Relaxed crystal structures

TlCr2V3S8 (Cm), relaxed in r2SCAN:
{"group": "Cm", "cell": {"a": 17.674, "b": 3.476, "c": 8.639, "beta": 104.43}, "sites": [["Tl", "2a", 0, 0, 0], ["Cr", "2a", 0.2002, 0, 0.8321], ["Cr", "2a", 0.7883, 0, 0.1576], ["V", "2a", 0.1511, 0, 0.4703], ["V", "2a", 0.4881, 0, 0.502], ["V", "2a", 0.8444, 0, 0.5153], ["S", "2a", 0.0686, 0, 0.654], ["S", "2a", 0.2579, 0, 0.3372], ["S", "2a", 0.3259, 0, 0.0064], ["S", "2a", 0.409, 0, 0.6824], ["S", "2a", 0.5781, 0, 0.3197], ["S", "2a", 0.6627, 0, 0.9831], ["S", "2a", 0.7339, 0, 0.6524], ["S", "2a", 0.9205, 0, 0.3313]]}

NaCo2CrS4 (P3m1), relaxed in r2SCAN:
{"group": "P3m1", "cell": {"a": 3.63, "c": 12.554}, "sites": [["Cr", "1a", 0, 0, 0], ["S", "1b", "1/3", "2/3", 0.0985], ["Co", "1b", "1/3", "2/3", 0.2782], ["S", "1c", "2/3", "1/3", 0.3413], ["Co", "1c", "2/3", "1/3", 0.5218], ["S", "1a", 0, 0, 0.5904], ["Na", "1b", "1/3", "2/3", 0.746], ["S", "1c", "2/3", "1/3", 0.8967]]}

Cs2FeCrS4 (Imm2), relaxed in r2SCAN:
{"group": "Imm2", "cell": {"a": 7.222, "b": 11.969, "c": 5.534}, "sites": [["Cs", "4d", 0, 0.3273, 0], ["Fe", "2a", 0, 0, 0.2401], ["Cr", "2a", 0, 0, 0.7431], ["S", "4c", 0.2413, 0, -0.0167], ["S", "4d", 0, 0.1455, 0.4986]]}

Cs2FeCrS4 (Imm2), relaxed in r2SCAN:
{"group": "Imm2", "cell": {"a": 7.167, "b": 11.676, "c": 6.059}, "sites": [["Cs", "4d", 0, 0.3173, 0], ["Fe", "2a", 0, 0, 0.2568], ["Cr", "2a", 0, 0, 0.7578], ["S", "4c", 0.2368, 0, 0.0138], ["S", "4d", 0, 0.1467, 0.501]]}

Cs2MnCrS4 (Imm2), relaxed in r2SCAN:
{"group": "Imm2", "cell": {"a": 7.244, "b": 12.031, "c": 5.67}, "sites": [["Cs", "4d", 0, 0.3242, 0], ["Mn", "2a", 0, 0, 0.2237], ["Cr", "2a", 0, 0, 0.7244], ["S", "4c", 0.2441, 0, -0.0528], ["S", "4d", 0, 0.1476, 0.4978]]}

Cs6FeCrS6 (Cm), relaxed in r2SCAN:
{"group": "Cm", "cell": {"a": 9.126, "b": 13.505, "c": 8.25, "beta": 105.21}, "sites": [["Cs", "4b", 0, 0.2649, 0], ["Cs", "4b", 0.0012, 0.1779, 0.5], ["Cs", "2a", 0.6129, 0, 0.345], ["Cs", "2a", 0.3796, 0, 0.6489], ["Fe", "2a", 0.1559, 0, 0.1483], ["Cr", "2a", 0.8524, 0, 0.8637], ["S", "4b", 0.2799, 0.1366, 0.2716], ["S", "4b", 0.7186, 0.1292, 0.7284], ["S", "2a", 0.0981, 0, 0.8544], ["S", "2a", 0.9007, 0, 0.1479]]}

NaFe2CrS4 (P3m1), relaxed in r2SCAN:
{"group": "P3m1", "cell": {"a": 3.648, "c": 12.762}, "sites": [["Cr", "1a", 0, 0, 0], ["S", "1b", "1/3", "2/3", 0.098], ["Fe", "1b", "1/3", "2/3", 0.2774], ["S", "1c", "2/3", "1/3", 0.3462], ["Fe", "1c", "2/3", "1/3", 0.5267], ["S", "1a", 0, 0, 0.5995], ["Na", "1b", "1/3", "2/3", 0.7512], ["S", "1c", "2/3", "1/3", 0.8993]]}

NaCo5CrS7 (P3m1), relaxed in r2SCAN:
{"group": "P3m1", "cell": {"a": 3.663, "c": 21.627}, "sites": [["Cr", "1a", 0, 0, 0], ["S", "1b", "1/3", "2/3", 0.057], ["Co", "1b", "1/3", "2/3", 0.1616], ["S", "1c", "2/3", "1/3", 0.1973], ["Co", "1c", "2/3", "1/3", 0.3021], ["S", "1a", 0, 0, 0.3381], ["Co", "1a", 0, 0, 0.4429], ["S", "1b", "1/3", "2/3", 0.4789], ["Co", "1b", "1/3", "2/3", 0.5837], ["S", "1c", "2/3", "1/3", 0.6197], ["Co", "1c", "2/3", "1/3", 0.7245], ["S", "1a", 0, 0, 0.7636], ["Na", "1b", "1/3", "2/3", 0.8534], ["S", "1c", "2/3", "1/3", 0.9407]]}

K6FeCrS6 (Cm), relaxed in r2SCAN:
{"group": "Cm", "cell": {"a": 8.441, "b": 12.745, "c": 7.534, "beta": 101.95}, "sites": [["K", "4b", 0, 0.2526, 0], ["K", "4b", 0.0002, 0.1785, 0.4979], ["K", "2a", 0.6055, 0, 0.3514], ["K", "2a", 0.384, 0, 0.6384], ["Fe", "2a", 0.1642, 0, 0.1468], ["Cr", "2a", 0.842, 0, 0.8623], ["S", "4b", 0.2914, 0.1453, 0.2721], ["S", "4b", 0.7047, 0.138, 0.7251], ["S", "2a", 0.1008, 0, 0.8294], ["S", "2a", 0.8947, 0, 0.1688]]}

KFe5CrS7 (Cm), relaxed in r2SCAN:
{"group": "Cm", "cell": {"a": 6.349, "b": 3.78, "c": 22.646, "beta": 92.24}, "sites": [["Cr", "2a", 0, 0, 0], ["S", "2a", 0.6714, 0, 0.0536], ["Fe", "2a", 0.6732, 0, 0.1552], ["S", "2a", 0.3394, 0, 0.1918], ["Fe", "2a", 0.3354, 0, 0.2934], ["S", "2a", 1.0013, 0, 0.3291], ["Fe", "2a", 0.9974, 0, 0.4309], ["S", "2a", 0.6634, 0, 0.4665], ["Fe", "2a", 0.6607, 0, 0.5683], ["S", "2a", 0.3267, 0, 0.6038], ["Fe", "2a", 0.3094, 0, 0.7056], ["S", "2a", 0.9804, 0, 0.744], ["K", "2a", 0.6527, 0, 0.8452], ["S", "2a", 0.3282, 0, 0.9445]]}
